Relaxed structures from a DFT study of an adlayer of NiCp on Si-terminated NiSi2(111)

They can include metastable forms and reference structures, such as a clean host or a free molecule. Learned potentials proposed many of the starting structures, and made any amorphous part.

A slab (C25H25Ni53Si96), relaxed in rev-vdW-DF2 with the first 72 atoms held:
199
Lattice="13.3188 0 0 -6.6594 11.5344 0 0 0 30" pbc="T T F"
Si 2.22 0 6
Si 8.879 0 6
Si -1.11 1.922 6
Si 5.549 1.922 6
Si 2.22 3.845 6
Si 8.879 3.845 6
Si -1.11 5.767 6
Si 5.55 5.767 6
Si -4.44 7.69 6
Si 2.22 7.69 6
Si -1.11 9.612 6
Si 5.55 9.612 6
Ni 4.44 0 6.785
Ni 11.099 0 6.785
Ni 1.11 1.922 6.785
Ni 7.769 1.922 6.785
Ni -2.22 3.845 6.785
Ni 4.44 3.845 6.785
Ni 1.11 5.767 6.785
Ni 7.769 5.767 6.785
Ni -2.22 7.69 6.785
Ni 4.44 7.69 6.785
Ni -5.549 9.612 6.785
Ni 1.11 9.612 6.785
Si 0 0 7.57
Si 6.659 0 7.57
Si 3.33 1.922 7.57
Si 9.989 1.922 7.57
Si 0 3.845 7.57
Si 6.659 3.845 7.57
Si -3.33 5.767 7.57
Si 3.33 5.767 7.57
Si 0 7.69 7.57
Si 6.659 7.69 7.57
Si -3.33 9.612 7.57
Si 3.33 9.612 7.57
Si 4.44 0 9.139
Si 11.099 0 9.139
Si 1.11 1.922 9.139
Si 7.769 1.922 9.139
Si -2.22 3.845 9.139
Si 4.44 3.845 9.139
Si 1.11 5.767 9.139
Si 7.769 5.767 9.139
Si -2.22 7.69 9.139
Si 4.44 7.69 9.139
Si -5.549 9.612 9.139
Si 1.11 9.612 9.139
Ni 0 0 9.924
Ni 6.659 0 9.924
Ni 3.33 1.922 9.924
Ni 9.989 1.922 9.924
Ni 0 3.845 9.924
Ni 6.659 3.845 9.924
Ni -3.33 5.767 9.924
Ni 3.33 5.767 9.924
Ni 0 7.69 9.924
Ni 6.659 7.69 9.924
Ni -3.33 9.612 9.924
Ni 3.33 9.612 9.924
Si 2.22 0 10.709
Si 8.879 0 10.709
Si -1.11 1.922 10.709
Si 5.549 1.922 10.709
Si 2.22 3.845 10.709
Si 8.879 3.845 10.709
Si -1.11 5.767 10.709
Si 5.55 5.767 10.709
Si -4.44 7.69 10.709
Si 2.22 7.69 10.709
Si -1.11 9.612 10.709
Si 5.55 9.612 10.709
Si 0.01 0.013 12.289
Si 6.664 0.008 12.273
Si 3.329 1.931 12.289
Si 10 1.944 12.278
Si 0.007 3.87 12.28
Si 6.675 3.865 12.298
Si -3.322 5.771 12.287
Si 3.347 5.782 12.286
Si -0.001 7.705 12.29
Si 6.667 7.688 12.275
Si -3.314 9.623 12.279
Si 3.341 9.627 12.277
Ni 8.874 0.017 13.047
Ni 5.559 1.931 13.009
Ni -1.101 1.958 13.038
Ni -4.434 7.707 13.029
Ni 2.232 7.709 13.027
Ni 5.566 9.599 13.046
Ni 8.898 3.847 13.085
Ni 2.233 3.863 13.058
Ni -1.116 5.779 13.072
Ni 5.554 5.783 13.09
Ni -1.105 9.632 13.083
Ni -4.428 11.526 13.055
Si 11.114 0.009 13.76
Si 1.115 1.92 13.824
Si 1.111 5.772 13.838
Si 4.432 0.018 13.883
Si 7.777 1.929 13.872
Si -2.206 3.846 13.935
Si 4.446 3.852 13.863
Si 7.784 5.765 13.864
Si -2.217 7.7 13.877
Si 4.447 7.695 13.913
Si -5.549 9.626 13.888
Si 1.115 9.628 13.883
Si 5.583 1.937 15.312
Si -4.441 7.711 15.326
Si 2.219 7.692 15.327
Si 8.89 0.023 15.434
Si -1.109 1.951 15.421
Si 5.576 9.577 15.443
Si 2.254 3.838 15.47
Si 8.926 3.848 15.522
Si -1.116 5.777 15.494
Si 5.569 5.776 15.533
Si -1.108 9.649 15.487
Si -4.415 11.52 15.488
Ni 4.474 11.533 15.977
Ni 1.098 1.862 16.076
Ni 4.475 3.833 16.141
Ni 1.119 5.766 16.113
Ni 7.799 5.792 16.135
Ni 4.441 0.046 16.168
Ni 7.8 1.923 16.168
Ni -2.236 7.719 16.169
Ni 4.429 7.707 16.241
Ni -5.538 9.616 16.199
Ni 1.127 9.656 16.198
Ni -2.174 3.823 16.29
Si -0.061 7.73 16.941
Si 0.117 3.777 16.99
Si -3.288 5.725 17.006
Si 3.38 5.742 17.033
Si 6.615 7.669 17.034
Si 3.386 9.736 17.046
Si 0.011 11.533 16.96
Si 6.584 11.515 16.999
Si 10.066 1.776 17.052
Si 6.746 3.866 17.055
Si -3.284 9.669 17.067
Si 3.185 1.994 17.164
Ni 5.488 1.898 17.579
Ni 8.866 7.635 17.592
Ni 2.147 7.764 17.58
Ni 4.456 11.409 18.375
Ni 1.232 2.326 18.475
H 2.989 4.395 19.045
C 3.165 5.478 18.995
H 0.952 5.99 19.023
C 6.923 3.982 19.064
C -3.188 9.818 19.08
C 1.965 6.358 19.167
C 5.768 3.067 19.331
H 6.866 5.046 19.319
H 4.892 9.106 19.32
H -3.343 10.878 19.311
H 9.127 3.59 19.397
C -4.275 8.828 19.351
C 8.105 3.215 19.463
H 4.758 3.414 19.532
C -1.958 9.149 19.515
H 7.999 9.101 19.49
H -0.966 9.598 19.453
H 12.099 1.202 19.743
C 6.297 1.815 19.702
H 2.561 10.451 19.713
C 7.735 1.938 19.791
C -3.667 7.63 19.767
C -0.218 1.609 19.904
C 4.176 6.078 19.873
C -2.242 7.859 19.877
C 4.765 9.998 19.936
H -5.55 11.344 19.921
C 0.998 0.881 20.032
H 8.415 1.124 20.019
H 5.173 5.681 20.038
C 2.34 7.452 19.957
H 5.72 0.975 20.09
C 0.065 2.991 20.118
H -0.666 3.796 20.113
C 3.533 10.734 20.125
H 9.127 6.757 20.154
H -1.513 7.101 20.166
H 1.667 8.225 20.327
C 2.037 1.81 20.355
C 1.454 3.112 20.434
C 3.686 7.228 20.427
H 3.076 1.563 20.563
H 1.955 4.023 20.746
C 5.612 10.311 21.038
H 4.216 7.882 21.114
H 6.602 9.892 21.215
C 3.691 11.501 21.328
H 9.611 0.642 21.755
C 4.949 11.221 21.88
H 12.019 0.133 22.784

A slab (C25H25Ni53Si96), relaxed in rev-vdW-DF2 with the first 72 atoms held:
199
Lattice="13.3188 0 0 -6.6594 11.5344 0 0 0 30" pbc="T T F"
Si 2.22 0 6
Si 8.879 0 6
Si -1.11 1.922 6
Si 5.549 1.922 6
Si 2.22 3.845 6
Si 8.879 3.845 6
Si -1.11 5.767 6
Si 5.55 5.767 6
Si -4.44 7.69 6
Si 2.22 7.69 6
Si -1.11 9.612 6
Si 5.55 9.612 6
Ni 4.44 0 6.785
Ni 11.099 0 6.785
Ni 1.11 1.922 6.785
Ni 7.769 1.922 6.785
Ni -2.22 3.845 6.785
Ni 4.44 3.845 6.785
Ni 1.11 5.767 6.785
Ni 7.769 5.767 6.785
Ni -2.22 7.69 6.785
Ni 4.44 7.69 6.785
Ni -5.549 9.612 6.785
Ni 1.11 9.612 6.785
Si 0 0 7.57
Si 6.659 0 7.57
Si 3.33 1.922 7.57
Si 9.989 1.922 7.57
Si 0 3.845 7.57
Si 6.659 3.845 7.57
Si -3.33 5.767 7.57
Si 3.33 5.767 7.57
Si 0 7.69 7.57
Si 6.659 7.69 7.57
Si -3.33 9.612 7.57
Si 3.33 9.612 7.57
Si 4.44 0 9.139
Si 11.099 0 9.139
Si 1.11 1.922 9.139
Si 7.769 1.922 9.139
Si -2.22 3.845 9.139
Si 4.44 3.845 9.139
Si 1.11 5.767 9.139
Si 7.769 5.767 9.139
Si -2.22 7.69 9.139
Si 4.44 7.69 9.139
Si -5.549 9.612 9.139
Si 1.11 9.612 9.139
Ni 0 0 9.924
Ni 6.659 0 9.924
Ni 3.33 1.922 9.924
Ni 9.989 1.922 9.924
Ni 0 3.845 9.924
Ni 6.659 3.845 9.924
Ni -3.33 5.767 9.924
Ni 3.33 5.767 9.924
Ni 0 7.69 9.924
Ni 6.659 7.69 9.924
Ni -3.33 9.612 9.924
Ni 3.33 9.612 9.924
Si 2.22 0 10.709
Si 8.879 0 10.709
Si -1.11 1.922 10.709
Si 5.549 1.922 10.709
Si 2.22 3.845 10.709
Si 8.879 3.845 10.709
Si -1.11 5.767 10.709
Si 5.55 5.767 10.709
Si -4.44 7.69 10.709
Si 2.22 7.69 10.709
Si -1.11 9.612 10.709
Si 5.55 9.612 10.709
Si 6.681 0.012 12.279
Si 13.311 0.007 12.291
Si 3.326 1.94 12.273
Si 10.001 1.941 12.281
Si -0.003 3.86 12.287
Si 6.676 3.878 12.295
Si -3.321 5.778 12.285
Si 3.351 5.79 12.276
Si 0.006 7.699 12.288
Si 6.657 7.705 12.288
Si -3.313 9.623 12.267
Si 3.346 9.628 12.285
Ni 5.546 1.944 12.982
Ni 2.235 3.879 13.036
Ni -4.435 7.716 13.025
Ni 2.232 7.695 13.033
Ni -4.431 11.524 13.035
Ni 8.906 0.017 13.073
Ni 12.199 1.932 13.076
Ni 8.898 3.861 13.079
Ni -1.11 5.774 13.077
Ni 5.549 5.794 13.096
Ni -1.101 9.628 13.065
Ni 5.549 9.617 13.09
Si 4.44 0.016 13.831
Si 1.126 1.935 13.754
Si 7.767 1.934 13.834
Si 11.12 0 13.929
Si -2.207 3.844 13.937
Si 4.44 3.866 13.873
Si 1.114 5.769 13.878
Si 7.776 5.783 13.853
Si -2.215 7.697 13.864
Si -5.559 9.63 13.892
Si 1.124 9.624 13.858
Si 4.447 7.708 13.954
Si 5.575 1.95 15.263
Si -4.427 7.724 15.323
Si 2.236 7.699 15.326
Si 2.251 0.008 15.419
Si 2.271 3.901 15.445
Si 8.936 0.013 15.466
Si -1.096 1.937 15.465
Si 8.919 3.881 15.501
Si -1.103 5.765 15.494
Si 5.567 5.787 15.54
Si -1.096 9.64 15.456
Si 5.559 9.584 15.532
Ni 1.157 1.959 15.971
Ni 4.438 0.037 16.11
Ni 7.796 1.948 16.113
Ni 7.81 5.813 16.126
Ni 4.452 3.855 16.16
Ni 1.129 5.775 16.178
Ni -2.22 7.702 16.152
Ni -5.51 9.644 16.195
Ni 1.124 9.652 16.159
Ni -2.185 3.816 16.296
Ni 4.428 7.693 16.284
Ni 4.558 11.528 16.251
Si 6.66 0.005 16.921
Si -0.056 7.737 16.94
Si 0.163 0.115 16.989
Si 10 1.84 16.98
Si 0.116 3.771 16.983
Si 6.723 3.869 17.001
Si -3.29 5.74 17.001
Si 6.631 7.699 17.038
Si -3.238 9.658 17.014
Si 3.217 1.926 17.084
Si 3.38 5.728 17.172
Si 3.282 9.813 17.231
Ni 5.501 1.889 17.476
Ni 8.877 7.671 17.597
Ni 2.159 7.777 17.562
Ni 1.251 1.89 18.402
Ni 10.117 0.172 18.568
H 6.082 5.271 18.691
C 6.544 4.293 18.923
C -3.019 9.836 19.002
H 7.803 1.626 19.103
H 4.623 3.101 19.243
C 3.197 5.612 19.212
H 0.993 6.191 19.217
H -3.059 10.913 19.19
C 2.023 6.535 19.261
C -4.188 8.959 19.314
H 3.034 4.555 19.433
H -5.205 9.328 19.434
H -0.828 9.44 19.384
C -1.852 9.075 19.454
C 8.585 1.077 19.612
C 5.642 3.309 19.572
H 8.562 5.017 19.632
H 1.127 10.53 19.629
H -1.217 2.508 19.66
C 7.688 4.399 19.832
C -3.687 7.729 19.775
C 2.459 7.775 19.762
C -0.197 2.227 19.892
C 4.256 6.35 19.914
C -2.247 7.834 19.878
C 1.92 11.224 19.894
H 6.382 11.515 19.903
C 0.308 0.891 19.995
C 9.81 1.626 20.135
H 10.078 2.678 20.098
C 0.885 3.127 20.121
H 0.817 4.21 20.145
H 1.797 8.578 20.074
H 5.235 5.959 20.169
H 9.027 6.939 20.214
H -1.588 7.028 20.201
C 3.842 7.62 20.176
C 1.703 0.971 20.279
C 2.061 2.352 20.346
H 2.363 0.132 20.475
H 3.045 2.737 20.602
H 4.472 8.396 20.606
C 3.13 10.923 20.613
C 10.52 0.585 20.788
C 6.22 2.901 20.752
C 7.474 3.587 20.918
H 3.395 9.961 21.034
H 11.451 0.687 21.333
H 5.809 2.17 21.449
H 8.153 3.446 21.758

A slab (C30H30Ni54Si96), relaxed in rev-vdW-DF2 with the first 72 atoms held:
210
Lattice="13.3188 0 0 -6.6594 11.5344 0 0 0 30" pbc="T T F"
Si 2.22 0 6
Si 8.879 0 6
Si -1.11 1.922 6
Si 5.549 1.922 6
Si 2.22 3.845 6
Si 8.879 3.845 6
Si -1.11 5.767 6
Si 5.55 5.767 6
Si -4.44 7.69 6
Si 2.22 7.69 6
Si -1.11 9.612 6
Si 5.55 9.612 6
Ni 4.44 0 6.785
Ni 11.099 0 6.785
Ni 1.11 1.922 6.785
Ni 7.769 1.922 6.785
Ni -2.22 3.845 6.785
Ni 4.44 3.845 6.785
Ni 1.11 5.767 6.785
Ni 7.769 5.767 6.785
Ni -2.22 7.69 6.785
Ni 4.44 7.69 6.785
Ni -5.549 9.612 6.785
Ni 1.11 9.612 6.785
Si 0 0 7.57
Si 6.659 0 7.57
Si 3.33 1.922 7.57
Si 9.989 1.922 7.57
Si 0 3.845 7.57
Si 6.659 3.845 7.57
Si -3.33 5.767 7.57
Si 3.33 5.767 7.57
Si 0 7.69 7.57
Si 6.659 7.69 7.57
Si -3.33 9.612 7.57
Si 3.33 9.612 7.57
Si 4.44 0 9.139
Si 11.099 0 9.139
Si 1.11 1.922 9.139
Si 7.769 1.922 9.139
Si -2.22 3.845 9.139
Si 4.44 3.845 9.139
Si 1.11 5.767 9.139
Si 7.769 5.767 9.139
Si -2.22 7.69 9.139
Si 4.44 7.69 9.139
Si -5.549 9.612 9.139
Si 1.11 9.612 9.139
Ni 0 0 9.924
Ni 6.659 0 9.924
Ni 3.33 1.922 9.924
Ni 9.989 1.922 9.924
Ni 0 3.845 9.924
Ni 6.659 3.845 9.924
Ni -3.33 5.767 9.924
Ni 3.33 5.767 9.924
Ni 0 7.69 9.924
Ni 6.659 7.69 9.924
Ni -3.33 9.612 9.924
Ni 3.33 9.612 9.924
Si 2.22 0 10.709
Si 8.879 0 10.709
Si -1.11 1.922 10.709
Si 5.549 1.922 10.709
Si 2.22 3.845 10.709
Si 8.879 3.845 10.709
Si -1.11 5.767 10.709
Si 5.55 5.767 10.709
Si -4.44 7.69 10.709
Si 2.22 7.69 10.709
Si -1.11 9.612 10.709
Si 5.55 9.612 10.709
Si 0.011 0.019 12.289
Si 6.656 0.021 12.277
Si 3.337 1.946 12.296
Si 9.998 1.948 12.281
Si 0.005 3.852 12.289
Si 6.66 3.85 12.291
Si -3.32 5.764 12.289
Si 3.345 5.78 12.29
Si 0.019 7.685 12.266
Si 6.656 7.694 12.29
Si -3.324 9.632 12.273
Si 3.352 9.622 12.293
Ni 8.874 0.031 13.005
Ni -4.436 7.704 13.013
Ni -1.097 9.605 13.012
Ni 2.234 0.015 13.053
Ni -1.113 1.935 13.063
Ni 5.552 1.929 13.085
Ni 8.878 3.846 13.068
Ni 2.219 3.872 13.059
Ni -1.093 5.774 13.059
Ni 5.556 5.764 13.084
Ni 2.226 7.698 13.052
Ni 5.579 9.622 13.074
Si 11.096 0.004 13.84
Si 1.118 1.93 13.845
Si -2.213 7.689 13.822
Si 1.119 9.623 13.818
Si -2.208 11.523 13.831
Si 7.753 1.945 13.927
Si 4.431 3.837 13.888
Si 11.093 3.852 13.872
Si 1.119 5.779 13.91
Si 7.774 5.769 13.863
Si 4.449 7.696 13.863
Si -5.529 9.637 13.902
Si 8.886 0.036 15.308
Si 8.864 7.708 15.314
Si -1.079 9.599 15.355
Si 2.234 0.002 15.469
Si -1.112 1.937 15.48
Si 5.572 1.919 15.525
Si 2.194 3.894 15.469
Si 8.868 3.855 15.511
Si -1.073 5.765 15.453
Si 5.549 5.754 15.491
Si 2.248 7.698 15.45
Si 5.575 9.644 15.508
Ni 11.094 0.017 16.122
Ni 1.122 1.948 16.104
Ni -2.222 7.675 16.093
Ni 4.445 7.689 16.142
Ni 1.129 9.624 16.094
Ni -2.183 11.464 16.079
Ni 7.734 1.953 16.237
Ni 4.391 3.815 16.178
Ni -2.183 3.875 16.154
Ni 1.13 5.8 16.24
Ni 7.773 5.791 16.156
Ni -5.49 9.666 16.206
Si 3.332 1.858 16.849
Si -0.03 7.758 16.869
Si 6.677 7.764 16.916
Si -0.007 0.104 17.045
Si 9.985 1.984 16.992
Si 0.026 3.798 17.02
Si -3.27 5.721 16.967
Si 3.394 5.753 17.024
Si 3.33 9.544 16.958
Si -0.072 11.426 17.131
Si 6.502 3.978 17.158
Si -3.067 9.583 17.203
Ni -4.274 7.697 17.571
Ni 2.19 11.461 17.56
Ni 0.182 1.993 18.454
Ni -1.531 8.133 18.543
Ni -1.812 10.911 18.538
Ni 4.601 4.684 18.636
C 3.483 1.47 18.719
C 10.224 2.084 18.946
H 5.774 6.838 18.852
C 6.504 7.659 18.871
H -4.689 11.282 18.926
H 5.68 2.076 18.988
H 11.249 2.469 19.081
C 2.948 0.145 19.192
C 9.962 0.644 19.232
C 4.9 1.356 19.227
H 2.936 2.317 19.187
H -0.547 5.457 19.175
H 1.238 7.511 19.158
C 7.877 7.348 19.341
H 5.231 9.47 19.28
H 4.102 11.445 19.29
H 8.26 6.33 19.423
C 9.093 2.796 19.54
H 8.969 3.879 19.514
C 0.22 7.543 19.547
C 6.167 8.94 19.458
C -0.699 6.439 19.619
C 8.683 0.548 19.802
H 4.032 7.089 19.916
C 8.185 1.889 20.017
H 2.014 5.336 20.046
C 4.14 6.03 20.139
C 8.292 8.436 20.114
H 0.969 3.627 20.178
C 3.054 5.098 20.249
C -0.367 8.65 20.243
C 7.25 9.403 20.178
H 1.597 11.175 20.227
C 4.965 0.42 20.284
C -2.928 11.21 20.259
H 1.216 0.956 20.425
C 0.158 2.937 20.397
C -1.829 6.857 20.362
H 0.109 9.606 20.433
C 0.277 1.505 20.493
H 7.226 2.136 20.464
C 5.331 5.343 20.529
H 6.322 5.77 20.647
H -2.704 6.251 20.589
H -4.07 8.499 20.617
H 7.31 10.357 20.696
C 3.562 3.882 20.765
C -1.624 8.209 20.752
C 4.96 4.016 20.895
H -3.21 10.417 20.942
H 5.783 0.287 20.991
H 2.978 3.006 21.031
C -1.026 3.306 21.108
H -1.397 4.322 21.227
C 12.473 1.043 21.252
H 5.639 3.26 21.279
H -2.266 8.784 21.409
H 12.256 0.004 21.499
C 11.697 2.149 21.629
H 10.756 2.11 22.175

A slab (C30H30Ni54Si96), relaxed in rev-vdW-DF2 with the first 72 atoms held:
210
Lattice="13.3188 0 0 -6.6594 11.5344 0 0 0 30" pbc="T T F"
Si 2.22 0 6
Si 8.879 0 6
Si -1.11 1.922 6
Si 5.549 1.922 6
Si 2.22 3.845 6
Si 8.879 3.845 6
Si -1.11 5.767 6
Si 5.55 5.767 6
Si -4.44 7.69 6
Si 2.22 7.69 6
Si -1.11 9.612 6
Si 5.55 9.612 6
Ni 4.44 0 6.785
Ni 11.099 0 6.785
Ni 1.11 1.922 6.785
Ni 7.769 1.922 6.785
Ni -2.22 3.845 6.785
Ni 4.44 3.845 6.785
Ni 1.11 5.767 6.785
Ni 7.769 5.767 6.785
Ni -2.22 7.69 6.785
Ni 4.44 7.69 6.785
Ni -5.549 9.612 6.785
Ni 1.11 9.612 6.785
Si 0 0 7.57
Si 6.659 0 7.57
Si 3.33 1.922 7.57
Si 9.989 1.922 7.57
Si 0 3.845 7.57
Si 6.659 3.845 7.57
Si -3.33 5.767 7.57
Si 3.33 5.767 7.57
Si 0 7.69 7.57
Si 6.659 7.69 7.57
Si -3.33 9.612 7.57
Si 3.33 9.612 7.57
Si 4.44 0 9.139
Si 11.099 0 9.139
Si 1.11 1.922 9.139
Si 7.769 1.922 9.139
Si -2.22 3.845 9.139
Si 4.44 3.845 9.139
Si 1.11 5.767 9.139
Si 7.769 5.767 9.139
Si -2.22 7.69 9.139
Si 4.44 7.69 9.139
Si -5.549 9.612 9.139
Si 1.11 9.612 9.139
Ni 0 0 9.924
Ni 6.659 0 9.924
Ni 3.33 1.922 9.924
Ni 9.989 1.922 9.924
Ni 0 3.845 9.924
Ni 6.659 3.845 9.924
Ni -3.33 5.767 9.924
Ni 3.33 5.767 9.924
Ni 0 7.69 9.924
Ni 6.659 7.69 9.924
Ni -3.33 9.612 9.924
Ni 3.33 9.612 9.924
Si 2.22 0 10.709
Si 8.879 0 10.709
Si -1.11 1.922 10.709
Si 5.549 1.922 10.709
Si 2.22 3.845 10.709
Si 8.879 3.845 10.709
Si -1.11 5.767 10.709
Si 5.55 5.767 10.709
Si -4.44 7.69 10.709
Si 2.22 7.69 10.709
Si -1.11 9.612 10.709
Si 5.55 9.612 10.709
Si 0.002 0 12.27
Si 6.672 0.006 12.294
Si 3.332 1.938 12.281
Si 9.988 1.939 12.28
Si 0.001 3.865 12.301
Si 6.682 3.856 12.275
Si -3.315 5.796 12.286
Si 3.326 5.77 12.292
Si 0.016 7.696 12.287
Si 6.68 7.714 12.29
Si -3.325 9.615 12.278
Si 3.337 9.633 12.286
Ni 2.209 0.009 13.033
Ni 5.561 1.942 13.049
Ni 12.208 1.916 13.01
Ni 5.562 5.776 13.002
Ni 2.24 7.7 13.047
Ni 8.889 0.023 13.06
Ni 2.214 3.843 13.08
Ni 8.893 3.87 13.06
Ni -1.106 5.793 13.087
Ni -4.423 7.709 13.075
Ni -1.109 9.596 13.053
Ni 5.555 9.629 13.068
Si -2.2 3.849 13.84
Si 1.117 9.623 13.838
Si -2.224 11.53 13.758
Si 1.103 1.908 13.876
Si 7.781 1.941 13.869
Si 4.442 3.851 13.863
Si 1.122 5.779 13.858
Si 7.79 5.793 13.88
Si 4.453 7.702 13.857
Si -5.539 9.621 13.876
Si 4.433 11.526 13.91
Si -2.223 7.697 13.961
Si 12.216 1.878 15.319
Si 5.566 5.775 15.284
Si 2.232 0.031 15.414
Si 5.575 1.968 15.44
Si 8.949 3.882 15.446
Si 8.917 0.038 15.483
Si 2.213 3.86 15.528
Si -1.081 5.824 15.516
Si -4.392 7.704 15.506
Si 2.271 7.736 15.456
Si -1.105 9.566 15.461
Si 5.591 9.621 15.477
Ni 4.488 0.012 15.98
Ni -2.109 3.825 16.1
Ni 1.151 5.854 16.129
Ni 4.475 7.697 16.145
Ni -5.451 9.652 16.149
Ni 1.108 9.66 16.097
Ni 1.105 1.897 16.178
Ni 7.809 1.976 16.166
Ni 4.441 3.841 16.163
Ni 7.837 5.8 16.172
Ni 4.427 11.521 16.234
Ni -2.194 7.701 16.334
Si 6.665 0.031 16.842
Si 6.693 3.841 16.904
Si 0.06 3.926 16.949
Si 3.358 1.833 16.983
Si 3.272 9.572 17.022
Si -3.279 9.744 17.029
Si 9.93 2.033 17.123
Si -3.259 5.662 17.067
Si 3.316 5.721 17.106
Si 0.155 7.766 17.07
Si 6.723 7.839 17.115
Si 6.607 11.358 17.163
Ni 5.668 5.806 17.504
Ni -1.079 1.873 17.598
Ni 4.101 0.074 18.376
Ni 10.537 3.816 18.5
Ni 1.591 9.025 18.476
Ni 7.228 9.604 18.538
H 8.149 3.957 18.635
C 6.483 0.024 18.808
C 0.219 4.088 18.88
H 6.032 2.237 19.045
H 1.179 4.54 19.134
C 3.287 5.702 19.13
H -0.855 9.39 19.121
H 0.893 11.496 19.117
C 0.027 2.628 19.213
C 4.641 6.341 19.226
H 4.809 7.412 19.19
C 5.747 1.217 19.294
H 0.861 1.928 19.257
C -1.028 10.444 19.323
H 2.418 6.3 19.427
C 8.761 3.982 19.548
C -0.955 4.764 19.486
H -1.05 5.848 19.55
C 5.54 5.395 19.742
C 3.479 4.387 19.773
C -1.18 2.516 19.938
H 2.697 3.647 19.93
H 8.964 6.206 19.881
H 6.577 5.557 20.029
H 3.488 8.309 19.953
C 4.789 4.226 20.121
H -3.8 8.756 20.133
H -4.462 11.417 20.102
C 4.738 0.843 20.194
C -1.713 3.833 20.213
C 2.607 8.892 20.189
C -4.793 9.191 20.213
C -5.137 10.572 20.194
C -1.974 10.938 20.231
H 12.85 0.06 20.332
H 8.478 1.861 20.278
C 8.854 5.215 20.321
C 7.313 8.444 20.313
C 6.756 10.673 20.284
H 11.737 1.619 20.405
H 7.244 7.366 20.4
C 6.218 9.361 20.379
H 3.425 10.987 20.359
C 8.618 2.913 20.524
H 5.175 9.118 20.544
H 5.234 3.379 20.633
C 2.63 10.279 20.591
H 1.115 7.276 20.709
C 1.379 8.332 20.682
H 4.112 1.517 20.776
H -2.614 10.342 20.875
H 10.893 4.047 21.006
C 0.712 9.351 21.407
C 1.479 10.533 21.353
C 8.854 4.892 21.663
C 8.702 3.461 21.789
H 1.199 11.493 21.787
H -0.238 9.232 21.925
H 8.963 5.589 22.495
H 8.666 2.915 22.732
